Relaxed structures from a DFT study of Al(C2H5)2 adsorbed on Al/Ir-terminated IrAl(110)

They can include metastable forms and reference structures, such as a clean host or a free molecule. Learned potentials proposed many of the starting structures, and made any amorphous part.

A slab (Al33C4H10Ir32), relaxed in rev-vdW-DF2 with the first 32 atoms held:
79
Lattice="10.4141 0 0 -3.4714 9.8185 0 0 0 25" pbc="T T F"
Ir 0.868 1.227 6
Al 3.471 1.227 6
Ir 6.075 1.227 6
Al 8.678 1.227 6
Al 0 3.682 6
Ir 2.603 3.682 6
Al 5.207 3.682 6
Ir 7.81 3.682 6
Ir -0.868 6.136 6
Al 1.736 6.136 6
Ir 4.339 6.136 6
Al 6.943 6.136 6
Al -1.736 8.591 6
Ir 0.868 8.591 6
Al 3.471 8.591 6
Ir 6.075 8.591 6
Al 0 0 8.126
Ir 2.603 0 8.126
Al 5.207 0 8.126
Ir 7.81 0 8.126
Ir -0.868 2.455 8.126
Al 1.736 2.455 8.126
Ir 4.339 2.455 8.126
Al 6.943 2.455 8.126
Al -1.736 4.909 8.126
Ir 0.868 4.909 8.126
Al 3.471 4.909 8.126
Ir 6.075 4.909 8.126
Ir -2.603 7.364 8.126
Al 0 7.364 8.126
Ir 2.603 7.364 8.126
Al 5.207 7.364 8.126
Ir 0.854 1.243 10.208
Ir 6.109 1.2 10.226
Ir 2.607 3.679 10.198
Ir 7.831 3.668 10.202
Ir -0.863 6.133 10.196
Ir 4.338 6.14 10.198
Ir 0.877 8.584 10.19
Ir 6.03 8.619 10.238
Al 3.469 1.227 10.262
Al 8.672 1.219 10.329
Al 0.015 3.698 10.264
Al 5.208 3.683 10.274
Al 1.736 6.128 10.263
Al 6.944 6.132 10.264
Al -1.732 8.586 10.272
Al 3.474 8.583 10.312
Ir 4.348 2.429 12.272
Ir 0.885 4.905 12.28
Ir 6.083 4.921 12.274
Ir -2.589 7.32 12.273
Ir 2.586 7.315 12.284
Ir -0.838 9.814 12.273
Ir -0.86 2.46 12.352
Al 6.927 2.511 12.422
Al -3.385 9.756 12.395
Al 1.727 9.788 12.423
Al 1.745 2.443 12.541
Al -1.725 4.892 12.549
Al 3.491 4.874 12.531
Al 5.216 7.326 12.507
Al -0.01 7.352 12.533
Ir 4.376 9.77 12.56
Al 9.065 1.286 14.384
C 7.021 0.091 14.646
H 5.932 0.293 14.592
H 3.227 7.813 15.055
H 7.276 0.997 15.27
C 3.762 8.663 15.509
H 4.821 8.376 15.583
H 1.506 1.024 15.681
H 0.968 2.7 15.886
C 9.799 1.213 16.215
C 0.848 1.676 16.277
H 3.373 8.816 16.53
H 9.697 0.189 16.612
H 9.167 1.851 16.86
H 1.231 1.672 17.31

A slab (Al33C4H10Ir32), relaxed in rev-vdW-DF2 with the first 32 atoms held:
79
Lattice="10.4141 0 0 -3.4714 9.8185 0 0 0 25" pbc="T T F"
Ir 0.868 1.227 6
Al 3.471 1.227 6
Ir 6.075 1.227 6
Al 8.678 1.227 6
Al 0 3.682 6
Ir 2.603 3.682 6
Al 5.207 3.682 6
Ir 7.81 3.682 6
Ir -0.868 6.136 6
Al 1.736 6.136 6
Ir 4.339 6.136 6
Al 6.943 6.136 6
Al -1.736 8.591 6
Ir 0.868 8.591 6
Al 3.471 8.591 6
Ir 6.075 8.591 6
Al 0 0 8.126
Ir 2.603 0 8.126
Al 5.207 0 8.126
Ir 7.81 0 8.126
Ir -0.868 2.455 8.126
Al 1.736 2.455 8.126
Ir 4.339 2.455 8.126
Al 6.943 2.455 8.126
Al -1.736 4.909 8.126
Ir 0.868 4.909 8.126
Al 3.471 4.909 8.126
Ir 6.075 4.909 8.126
Ir -2.603 7.364 8.126
Al 0 7.364 8.126
Ir 2.603 7.364 8.126
Al 5.207 7.364 8.126
Ir 0.858 1.235 10.19
Ir 6.119 1.2 10.238
Ir 2.598 3.686 10.196
Ir 7.811 3.678 10.198
Ir -0.872 6.139 10.198
Ir 4.318 6.15 10.202
Ir 0.882 8.576 10.208
Ir 6.04 8.619 10.226
Al 3.467 1.233 10.272
Al 8.676 1.235 10.312
Al -0.001 3.69 10.263
Al 5.206 3.687 10.264
Al 1.721 6.121 10.264
Al 6.942 6.136 10.274
Al -1.733 8.592 10.262
Al 3.478 8.599 10.329
Ir 2.574 0.005 12.273
Ir -0.85 2.504 12.284
Ir 4.324 2.499 12.273
Ir 0.851 4.914 12.28
Ir 6.067 4.897 12.274
Ir -2.612 7.389 12.272
Al 0.008 0.03 12.422
Al 5.12 0.064 12.394
Al 5.222 7.308 12.422
Ir 2.596 7.359 12.353
Al 1.745 2.467 12.533
Al 6.933 2.493 12.507
Al 3.461 4.927 12.549
Al 8.659 4.945 12.531
Al -0.009 7.375 12.541
Ir 7.775 0.049 12.559
Al 3.083 8.537 14.383
H 6.219 9.511 14.588
C 5.132 9.722 14.644
H 8.941 1.998 15.052
H 4.871 8.818 15.269
C 8.402 1.152 15.507
H 7.345 1.446 15.584
H 0.224 8.829 15.667
H 0.748 7.151 15.885
C 2.342 8.627 16.21
C 0.875 8.175 16.27
H 8.793 0.996 16.528
H 2.449 9.653 16.6
H 2.965 7.989 16.863
H 0.487 8.189 17.301

A slab (Al33C4H10Ir32), relaxed in rev-vdW-DF2 with the first 32 atoms held:
79
Lattice="10.4141 0 0 -3.4714 9.8185 0 0 0 25" pbc="T T F"
Ir 0.868 1.227 6
Al 3.471 1.227 6
Ir 6.075 1.227 6
Al 8.678 1.227 6
Al 0 3.682 6
Ir 2.603 3.682 6
Al 5.207 3.682 6
Ir 7.81 3.682 6
Ir -0.868 6.136 6
Al 1.736 6.136 6
Ir 4.339 6.136 6
Al 6.943 6.136 6
Al -1.736 8.591 6
Ir 0.868 8.591 6
Al 3.471 8.591 6
Ir 6.075 8.591 6
Al 0 0 8.126
Ir 2.603 0 8.126
Al 5.207 0 8.126
Ir 7.81 0 8.126
Ir -0.868 2.455 8.126
Al 1.736 2.455 8.126
Ir 4.339 2.455 8.126
Al 6.943 2.455 8.126
Al -1.736 4.909 8.126
Ir 0.868 4.909 8.126
Al 3.471 4.909 8.126
Ir 6.075 4.909 8.126
Ir -2.603 7.364 8.126
Al 0 7.364 8.126
Ir 2.603 7.364 8.126
Al 5.207 7.364 8.126
Ir 0.871 1.226 10.199
Ir 6.067 1.233 10.202
Ir 2.611 3.676 10.202
Ir 7.803 3.687 10.202
Ir -0.871 6.138 10.199
Ir 4.347 6.131 10.202
Ir 0.866 8.594 10.198
Ir 6.077 8.588 10.198
Al 3.468 1.222 10.262
Al 8.68 1.226 10.271
Al 0 3.682 10.27
Al 5.207 3.682 10.31
Al 1.734 6.138 10.271
Al 6.947 6.142 10.261
Al -1.736 8.591 10.288
Al 3.471 8.591 10.27
Ir 2.621 0.024 12.28
Ir 4.332 2.444 12.337
Ir -0.856 2.453 12.272
Ir 0.856 4.91 12.272
Ir 6.083 4.92 12.337
Ir 7.793 7.34 12.28
Ir 2.599 7.374 12.272
Ir 4.343 9.808 12.272
Al 6.969 2.435 12.491
Al 3.446 4.929 12.49
Al -0.007 7.37 12.506
Al -3.464 9.812 12.506
Al 5.221 0.012 12.555
Al 1.742 2.471 12.553
Al 8.672 4.893 12.553
Al 5.193 7.352 12.555
Al 5.209 3.682 14.478
H 7.468 2.385 15.053
H 2.953 4.979 15.059
H 5.636 0.695 15.579
C 6.55 2.688 15.592
C 3.873 4.678 15.596
H 4.787 6.673 15.569
C 5.943 1.471 16.301
H 6.898 3.436 16.332
H 3.529 3.934 16.341
C 4.483 5.9 16.296
H 5.046 1.737 16.884
H 5.382 5.636 16.875
H 6.656 0.997 16.995
H 3.773 6.377 16.992

A slab (Al33C4H10Ir32), relaxed in rev-vdW-DF2 with the first 32 atoms held:
79
Lattice="10.4141 0 0 -3.4714 9.8185 0 0 0 25" pbc="T T F"
Ir 0.868 1.227 6
Al 3.471 1.227 6
Ir 6.075 1.227 6
Al 8.678 1.227 6
Al 0 3.682 6
Ir 2.603 3.682 6
Al 5.207 3.682 6
Ir 7.81 3.682 6
Ir -0.868 6.136 6
Al 1.736 6.136 6
Ir 4.339 6.136 6
Al 6.943 6.136 6
Al -1.736 8.591 6
Ir 0.868 8.591 6
Al 3.471 8.591 6
Ir 6.075 8.591 6
Al 0 0 8.126
Ir 2.603 0 8.126
Al 5.207 0 8.126
Ir 7.81 0 8.126
Ir -0.868 2.455 8.126
Al 1.736 2.455 8.126
Ir 4.339 2.455 8.126
Al 6.943 2.455 8.126
Al -1.736 4.909 8.126
Ir 0.868 4.909 8.126
Al 3.471 4.909 8.126
Ir 6.075 4.909 8.126
Ir -2.603 7.364 8.126
Al 0 7.364 8.126
Ir 2.603 7.364 8.126
Al 5.207 7.364 8.126
Ir 0.873 1.223 10.196
Ir 6.074 1.231 10.198
Ir 2.613 3.674 10.19
Ir 7.766 3.71 10.238
Ir 4.373 6.109 10.226
Ir -0.882 6.152 10.208
Ir 0.872 8.588 10.198
Ir 6.096 8.577 10.202
Al 3.472 1.219 10.263
Al 8.68 1.222 10.264
Al 0.004 3.676 10.272
Al 5.209 3.674 10.312
Al 1.733 6.136 10.262
Al 6.936 6.129 10.329
Al -1.721 8.607 10.264
Al 3.472 8.592 10.274
Ir 7.818 0.012 12.274
Ir -0.853 2.411 12.273
Ir 4.322 2.405 12.284
Ir 0.897 4.904 12.273
Ir 2.612 7.338 12.272
Ir -0.851 9.814 12.28
Al -1.649 4.846 12.395
Al 3.463 4.879 12.423
Ir -2.596 7.369 12.352
Al 5.191 7.42 12.422
Al 1.726 2.442 12.533
Al 6.952 2.417 12.506
Al 0.009 7.352 12.541
Al -3.461 9.801 12.549
Al 1.755 9.783 12.531
Ir 6.111 4.861 12.559
Al 7.328 6.194 14.383
C 5.283 5 14.645
H 4.194 5.203 14.59
H 4.96 2.903 15.053
H 5.538 5.906 15.269
C 5.494 3.753 15.508
H 6.552 3.466 15.584
H -0.231 5.936 15.682
H -0.772 7.611 15.888
C 8.06 6.121 16.214
C -0.891 6.587 16.278
H 5.103 3.906 16.529
H 7.96 5.097 16.61
H 7.427 6.758 16.859
H -0.509 6.583 17.312

A slab (Al33C4H10Ir32), relaxed in rev-vdW-DF2 with the first 32 atoms held:
79
Lattice="10.4141 0 0 -3.4714 9.8185 0 0 0 25" pbc="T T F"
Ir 0.868 1.227 6
Al 3.471 1.227 6
Ir 6.075 1.227 6
Al 8.678 1.227 6
Al 0 3.682 6
Ir 2.603 3.682 6
Al 5.207 3.682 6
Ir 7.81 3.682 6
Ir -0.868 6.136 6
Al 1.736 6.136 6
Ir 4.339 6.136 6
Al 6.943 6.136 6
Al -1.736 8.591 6
Ir 0.868 8.591 6
Al 3.471 8.591 6
Ir 6.075 8.591 6
Al 0 0 8.126
Ir 2.603 0 8.126
Al 5.207 0 8.126
Ir 7.81 0 8.126
Ir -0.868 2.455 8.126
Al 1.736 2.455 8.126
Ir 4.339 2.455 8.126
Al 6.943 2.455 8.126
Al -1.736 4.909 8.126
Ir 0.868 4.909 8.126
Al 3.471 4.909 8.126
Ir 6.075 4.909 8.126
Ir -2.603 7.364 8.126
Al 0 7.364 8.126
Ir 2.603 7.364 8.126
Al 5.207 7.364 8.126
Ir 0.876 1.221 10.203
Ir 6.067 1.233 10.201
Ir 2.611 3.676 10.201
Ir 7.807 3.683 10.198
Ir -0.87 6.14 10.199
Ir 4.341 6.134 10.198
Ir 0.859 8.597 10.203
Ir 6.079 8.59 10.199
Al 3.47 1.225 10.311
Al 8.678 1.227 10.27
Al -0.001 3.683 10.271
Al 5.211 3.687 10.261
Al 1.736 6.136 10.27
Al 6.943 6.137 10.289
Al -1.739 8.587 10.264
Al 3.473 8.59 10.271
Ir 4.347 2.465 12.333
Ir 9.534 2.456 12.271
Ir 0.864 4.919 12.271
Ir 6.058 4.884 12.28
Ir -2.587 7.388 12.281
Ir 2.609 7.352 12.271
Ir -0.874 9.809 12.345
Ir 4.35 9.817 12.271
Al 1.71 2.473 12.489
Al 8.671 4.914 12.507
Al 5.214 7.358 12.507
Al 1.762 9.8 12.488
Al 0.006 0.016 12.553
Al 6.935 2.437 12.553
Al 3.458 4.896 12.554
Al 0.013 7.375 12.552
Al 3.488 1.247 14.487
H 1.195 2.472 15.03
H 1.9 9.282 15.049
H 6.565 1.689 15.435
H 2.952 4.277 15.483
C 4.877 0.297 15.585
C 2.13 2.245 15.581
C 5.944 1.205 16.208
C 2.656 3.528 16.237
H 1.822 1.513 16.354
H 0.813 9.616 16.378
H 5.501 2.012 16.811
H 6.633 0.645 16.863
H 3.542 3.339 16.863
H 1.897 4.006 16.878
